Relaxed surfaces of BeZnSn2As4 (I-4)

Miller indices refer to the conventional cell with roughly a = 5.8 Å, c = 11.7 Å. A slab's termination, or an adsorbate's site, needn't be the most stable one. Unless it was free, the lattice is the bulk crystal's, which may come from another functional.

A (211) slab (20 As, 5 Be, 10 Sn and 5 Zn atoms), relaxed in r2SCAN+rVV10 with the first 15 atoms held:
40
Lattice="7.0301 0 0 0.0815 10.7027 0 0 0 26.6409" pbc="T T F"
As 2.549 2.138 11.23
Sn 3.597 8.421 11.5
As 1.152 9.15 12.026
Sn 2.398 4.599 12.123
As 7.019 5.596 12.42
Zn 1.199 0.778 12.746
As 5.9 1.515 12.817
Be 0.081 7.66 13.369
As 4.947 8.259 13.722
Sn 5.913 3.839 13.992
As 3.468 4.568 14.518
Sn 4.714 0.018 14.615
As 2.305 1.014 14.912
Zn 3.597 6.899 15.238
As 1.268 7.635 15.309
As 2.287 4.1 7.34
Sn 4.963 4.075 7.252
As 1.012 0.007 7.679
As 7.045 6.715 8.379
Zn 3.214 10.276 8.457
Be 1.966 5.796 8.752
Sn 1.231 2.353 8.951
As 5.787 2.978 9.525
Sn 0.19 9.015 9.538
As 4.888 10.188 10.06
Zn 6.012 5.373 10.161
As 3.594 6.095 10.31
Be 4.704 1.604 10.907
Be 2.459 3.061 15.935
As 0.25 3.627 16.289
Sn 1.28 9.922 16.554
Sn 0.264 6.133 17.1
As 5.796 10.702 17.071
Zn 5.469 2.438 17.371
As 4.907 7.06 17.378
Be 4.428 9.11 17.882
As 3.253 2.878 18.134
Sn 3.358 5.38 18.477
As 2.438 9.3 18.85
As 1.521 7.039 19.322

A (100) slab (16 As, 4 Be, 8 Sn and 4 Zn atoms), relaxed in r2SCAN+rVV10:
32
Lattice="5.7067 0 0 0 11.5133 0 0 0 26.1355" pbc="T T F"
As 0.596 1.098 7.245
As 4.616 10.781 7.197
Sn 2.673 0.181 8.819
Sn 5.174 3.087 8.799
Zn 5.306 9.167 8.874
Be 3.429 5.069 9.289
As 4.343 7.057 9.846
As 1.584 4.171 10.057
As 1.253 10.088 10.347
As 4.262 1.381 10.56
Sn 0.144 5.707 11.613
Sn 2.935 8.539 11.575
Be 5.639 11.468 11.64
Zn 2.776 2.839 11.744
As 1.242 1.337 12.879
As 4.472 10.119 13.009
As 4.088 4.363 13.127
As 1.612 7.094 13.256
Zn 0.078 8.595 14.392
Be 2.921 5.711 14.496
Sn 2.709 11.464 14.523
Sn 5.625 2.782 14.561
As 4.298 7.138 15.576
As 1.601 4.332 15.789
As 1.269 9.928 16.078
As 4.217 1.3 16.29
Be 5.131 10.825 16.846
Zn 3.254 3.41 17.262
Sn 0.18 5.938 17.316
Sn 3.386 8.844 17.336
As 3.944 5.024 18.938
As 2.258 6.855 18.891

A (211) slab (40 As, 10 Be, 20 Sn and 10 Zn atoms), relaxed in r2SCAN+rVV10 with the first 30 atoms held:
80
Lattice="10.703 0 0 -0.107 14.0597 0 0 0 26.7381" pbc="T T F"
As 2.104 4.497 11.23
As 2.05 11.527 11.23
Sn 8.394 3.498 11.5
Sn 8.341 10.527 11.5
As 9.105 5.947 12.026
As 9.051 12.977 12.026
Sn 4.564 4.667 12.123
Sn 4.511 11.697 12.123
As 5.595 0.053 12.42
As 5.542 7.083 12.42
Zn 0.734 5.837 12.746
Zn 0.68 12.867 12.746
As 1.506 1.141 12.817
As 1.452 8.171 12.817
Be 7.607 7.007 13.369
Be 7.553 14.037 13.369
As 8.243 2.146 13.722
As 8.189 9.176 13.722
Sn 3.83 1.147 13.992
Sn 3.777 8.176 13.992
As 4.541 3.596 14.518
As 4.487 10.626 14.518
Sn 0 2.316 14.615
Sn -0.054 9.346 14.615
As 0.978 4.732 14.912
As 0.924 11.762 14.912
Zn 6.873 3.486 15.238
Zn 6.819 10.516 15.238
As 7.591 5.82 15.309
As 7.538 12.85 15.309
Sn 3.975 9.195 7.251
As 4.026 11.849 7.394
As 10.579 5.961 7.649
As -0.061 13.067 7.692
As 3.712 3.707 7.84
Zn 10.205 3.82 8.411
As 6.44 6.796 8.385
As 6.67 14.039 8.364
Zn 10.247 10.938 8.49
Be 5.525 4.777 8.808
Be 5.759 12.105 8.785
Sn 2.234 5.677 8.91
Sn 2.298 13.056 8.931
As 3.168 1.629 9.486
Sn 8.83 6.801 9.494
As 2.879 8.198 9.46
Sn 8.931 13.929 9.547
As 10.026 9.181 10.003
Zn 5.439 0.994 10.132
As 10.191 2.21 10.077
Zn 5.262 8.033 10.144
As 6.007 10.463 10.32
As 6.08 3.368 10.41
Be 1.472 9.312 10.839
Be 1.623 2.361 10.916
Be 3.025 4.614 15.933
Be 2.981 11.643 15.942
As 3.647 6.789 16.322
As 3.575 13.857 16.309
Sn 9.901 5.89 16.429
Sn 9.818 12.804 16.539
As 10.678 1.247 17.042
As -0.038 8.364 17.092
Sn 6.106 13.977 17.113
Sn 6.159 6.695 17.249
Zn 2.369 1.526 17.407
Zn 2.426 8.584 17.412
As 6.983 9.158 17.356
As 6.91 2.376 17.464
Be 9.036 2.533 17.78
Be 9.006 9.696 17.893
As 3.054 3.725 18.059
As 2.82 10.82 18.131
Sn 5.333 10.754 18.433
As 9.42 4.531 18.663
As 9.214 11.69 18.853
Sn 1.373 5.489 19.122
As 6.945 12.606 19.305
As 7.266 5.604 19.439
Sn 5.516 3.393 19.511

A (110) slab (12 As, 3 Be, 6 Sn and 3 Zn atoms), relaxed in r2SCAN+rVV10 with the first 8 atoms held:
24
Lattice="7.0301 0 0 -2.3977 6.6086 0 0 0 24.6807" pbc="T T F"
As 3.387 2.431 11.175
Zn 3.515 0 11.387
Sn -1.199 3.304 11.387
As -1.211 5.9 11.599
As 2.467 5.921 13.304
Be 0 0 13.405
Sn 2.316 3.304 13.405
As -0.092 2.27 13.506
As -1.406 5.825 7.072
As 3.294 2.731 7.259
Sn 3.237 0.272 7.764
Zn 5.483 3.512 7.817
As 0.162 2.62 9.26
Be 2.362 3.244 9.297
Sn -0.003 0.007 9.362
As 2.247 5.529 9.447
As -1.311 5.655 15.19
Sn 3.493 0.008 15.442
As 3.521 2.611 15.626
Zn -1.111 3.215 15.565
Sn 6.761 0.288 17.027
Be 1.981 3.484 16.958
As 2.136 5.654 17.649
As 0.038 2.709 17.723

A (101) slab (24 As, 6 Be, 12 Sn and 6 Zn atoms), relaxed in r2SCAN+rVV10 with the first 22 atoms held:
48
Lattice="7.0301 0 0 -2.3977 10.431 0 0 0 29.6191" pbc="T T F"
As 3.527 2.875 11.57
As -1.186 8.09 11.57
Zn 1.199 2.59 12.253
Zn 3.515 7.805 12.253
As 0.092 4.728 12.667
As 2.408 9.944 12.667
Sn 4.714 4.151 13.531
Sn 0 9.366 13.531
As 1.327 1.214 14.268
As 3.643 6.429 14.268
Sn 5.913 0.496 14.81
Sn 1.199 5.712 14.81
As 4.563 2.571 15.62
As -0.151 7.786 15.62
Be 2.398 2.057 16.088
Be 4.714 7.273 16.088
As 1.211 3.903 16.684
As 3.527 9.119 16.684
Zn 5.913 3.618 17.366
Zn 1.199 8.834 17.366
As 2.49 0.541 17.78
As 4.806 5.757 17.78
As 2.31 3.954 7.463
As 5.225 7.734 7.855
Zn 3.301 1.909 7.987
Sn -0.245 3.221 8.098
Sn 2.378 7.984 8.118
As -1.238 5.688 9.2
As 1.44 10.404 9.185
Sn -1.127 9.753 9.583
Sn 3.378 4.745 9.739
As -0.079 1.557 10.337
As 2.082 6.834 10.515
Be 4.81 1.043 10.968
Be -0.024 6.29 11.025
Sn -2.311 10.402 18.595
Sn 2.423 5.144 18.675
As 6.013 2.205 19.372
As 1.256 7.409 19.384
Sn 3.532 1.571 20
Sn -1.166 6.566 20.005
As 4.487 8.751 20.677
Be 0.087 3.52 20.775
As 2.397 3.769 20.905
Be 2.237 8.73 20.855
Zn -0.682 9.699 21.711
As 5.696 4.782 21.825
As 1.471 10.404 22.074

A (112) slab (16 As, 4 Be, 8 Sn and 4 Zn atoms), relaxed in r2SCAN+rVV10 with the first 16 atoms held:
32
Lattice="7.0301 0 0 0 8.0705 0 0 0 25.2274" pbc="T T F"
As 2.408 3.935 10.444
As 5.959 6.265 10.605
As 2.165 0.101 10.791
As 5.844 1.806 10.77
Be 0 0 11.479
Zn 3.515 2.018 11.479
Sn 0 4.035 11.479
Sn 3.515 6.053 11.479
As 0.092 7.97 13.749
As 3.643 2.23 13.91
As 6.879 4.136 14.096
As 3.527 5.841 14.074
Sn 4.714 0 14.783
Sn 1.199 2.018 14.783
Be 4.714 4.035 14.783
Zn 1.199 6.053 14.783
As 3.77 0.151 6.847
As 0.363 2.243 7.061
Zn 4.678 6.259 7.822
Be 1.213 4.002 8.091
As 3.438 4.158 8.126
Sn 1.549 0.165 8.229
Sn 5.079 1.993 8.229
As 0.014 5.987 8.239
As 4.93 4.103 16.986
As 1.383 6.148 17.201
As 4.67 0.001 17.394
As 1.342 1.884 17.388
Zn 5.962 2.022 17.485
Be 2.452 8.029 17.471
Sn 2.639 4.072 18.373
Sn 6.057 6.017 18.483

A (121) slab (20 As, 5 Be, 10 Sn and 5 Zn atoms), relaxed in r2SCAN+rVV10 with the first 15 atoms held:
40
Lattice="7.0301 0 0 -0.0815 10.7027 0 0 0 26.5985" pbc="T T F"
As 4.481 5.256 11.195
Be 2.316 4.582 11.361
As 3.562 9.292 11.851
Sn 1.117 8.403 11.984
As 2.408 2.442 12.123
Sn 0 1.521 12.607
As 1.13 5.919 12.766
Zn 5.831 5.343 13.229
As 6.797 9.838 13.686
Be 4.632 9.164 13.852
As 5.959 3.171 14.342
Sn 3.515 2.282 14.475
As 4.725 7.024 14.615
Sn 2.316 6.103 15.098
As 3.446 10.501 15.258
As 4.42 4.581 7.235
As 3.778 6.962 7.576
Sn 2.481 3.038 8.173
As 2.36 0.512 8.337
Zn 1.592 6.97 8.592
Be 0.401 0.147 9.268
As 1.076 4.763 9.424
Sn 5.706 3.81 9.477
As 0.071 8.607 9.56
Sn 4.632 7.599 10.041
As 5.808 1.305 10.23
Zn 3.411 0.732 10.638
Zn 1.117 10.023 15.735
As 2.15 3.726 16.21
Be 6.955 3.024 16.377
As 1.088 7.76 16.707
Sn 5.712 6.681 17.074
As 0.052 0.886 17.175
Sn 4.641 0.026 17.647
Zn 3.868 3.398 17.961
As 6.077 4.306 18.02
Be 2.74 7.918 18.02
As 4.63 8.333 18.849
As 3.519 1.527 19.466
Sn 0.878 1.789 19.529

A (102) slab (24 As, 6 Be, 12 Sn and 6 Zn atoms), relaxed in r2SCAN+rVV10 with the first 16 atoms held:
48
Lattice="5.7067 0 0 0 16.2117 0 0 0 24.726" pbc="T T F"
As 1.348 0.13 11.193
Zn 2.853 2.044 11.393
As 1.648 4.169 11.38
Be 2.853 6.097 11.393
Sn 2.853 10.15 11.393
Sn 2.853 14.203 11.393
As 1.505 7.925 11.507
As 1.206 12.164 11.491
As 4.201 6.227 13.219
Sn 0 0.035 13.419
Sn 0 4.088 13.419
Zn 0 8.141 13.419
As 4.501 10.266 13.406
Be 0 12.194 13.419
As 4.059 2.05 13.518
As 4.359 14.022 13.533
As 1.302 4.126 7.023
As 1.37 8.262 7.07
As 1.334 11.851 7.118
As 1.052 16.144 7.266
Zn 2.449 6.212 7.696
Sn 2.51 1.986 7.812
Be 2.479 10.052 7.8
Sn 2.457 13.999 7.763
As 4.222 10.263 9.172
Sn 0.018 4.127 9.33
Sn 0.066 8.141 9.282
Zn 0.085 12.151 9.263
As 4.504 14.269 9.342
Be 0.001 16.189 9.348
As 4.437 1.838 9.505
As 4.081 6.128 9.469
As 1.424 12.327 15.219
Sn 2.843 10.119 15.44
As 1.67 0.166 15.458
Be 2.896 2.105 15.501
Sn 2.926 6.101 15.545
As 1.222 8.092 15.525
Zn 2.91 14.258 15.53
As 1.504 3.893 15.577
Sn 5.308 0.224 17.045
Be 5.329 8.133 17.024
Zn 5.292 4.172 17.056
Sn 5.348 12.164 17.053
As 3.9 2.228 17.582
As 4.32 6.288 17.69
As 4.175 9.967 17.721
As 4.066 14.264 17.79

A (114) slab (20 As, 5 Be, 10 Sn and 5 Zn atoms), relaxed in r2SCAN+rVV10 with the first 12 atoms held:
40
Lattice="8.0705 0 0 4.0352 9.9132 0 0 0 26.0053" pbc="T T F"
Zn 2.018 0.087 11.835
Sn 6.053 0.087 11.835
As 5.841 2.682 11.827
As 2.23 2.518 11.944
As 8.171 6.016 12.834
Be 4.035 3.401 13.007
Sn 8.07 3.401 13.007
As 3.935 5.671 13.081
Sn 6.053 6.715 14.179
Zn 10.088 6.715 14.179
As 5.841 9.31 14.17
As 10.3 9.146 14.287
As 5.901 9.623 7.014
Sn 4.878 7.115 7.202
As 8.439 1.551 7.556
As 10.162 7.88 7.572
As 4.33 2.536 7.92
Be 11.91 9.461 8.429
Sn 8.265 9.837 8.375
Sn 2.055 3.028 9.234
As 6.182 5.965 9.404
As 9.881 6.082 9.39
Zn 5.635 3.601 9.604
Be 7.999 6.703 10.634
As 4.142 9.256 10.571
Sn 4.03 6.671 10.717
As 7.955 8.937 10.801
As 3.911 2.724 15.181
Sn 4.06 0.109 15.387
Be 8.038 0.117 15.374
As 8.044 2.406 15.451
Zn 5.995 3.505 16.007
As 9.761 5.842 16.518
As 6.136 5.875 16.715
Sn 2.012 3.168 17.04
Sn 3.818 7.123 17.176
Be 8.008 7.094 17.154
As 11.777 9.596 17.677
As 8.296 9.164 17.851
Zn 6.018 9.503 17.862
